Relaxed crystal structures

Bi12OsO20 (I23), relaxed in r2SCAN:
{"group": "I23", "cell": {"a": 10.243}, "sites": [["Bi", "24f", 0.0165, 0.1758, 0.3206], ["Os", "2a", 0, 0, 0], ["O", "8c", 0.1905, 0.1905, 0.1905], ["O", "8c", 0.3931, 0.3931, 0.3931], ["O", "24f", 0.0117, 0.3662, 0.7452]]}

OsAs12O20 (I23), relaxed in r2SCAN:
{"group": "I23", "cell": {"a": 9.445}, "sites": [["As", "24f", 0.0248, 0.1794, 0.3178], ["Os", "2a", 0, 0, 0], ["O", "8c", 0.1861, 0.1861, 0.1861], ["O", "8c", 0.3846, 0.3846, 0.3846], ["O", "24f", 0.0178, 0.3551, 0.7271]]}

RuAs12O20 (I23), relaxed in r2SCAN:
{"group": "I23", "cell": {"a": 9.439}, "sites": [["As", "24f", 0.0252, 0.1794, 0.3173], ["Ru", "2a", 0, 0, 0], ["O", "8c", 0.187, 0.187, 0.187], ["O", "8c", 0.3856, 0.3856, 0.3856], ["O", "24f", 0.018, 0.3548, 0.7277]]}

RuSb12O20 (I23), relaxed in r2SCAN:
{"group": "I23", "cell": {"a": 10.002}, "sites": [["Sb", "24f", 0.0234, 0.1747, 0.3208], ["Ru", "2a", 0, 0, 0], ["O", "8c", 0.1913, 0.1913, 0.1913], ["O", "8c", 0.3917, 0.3917, 0.3917], ["O", "24f", 0.0159, 0.3604, 0.7328]]}
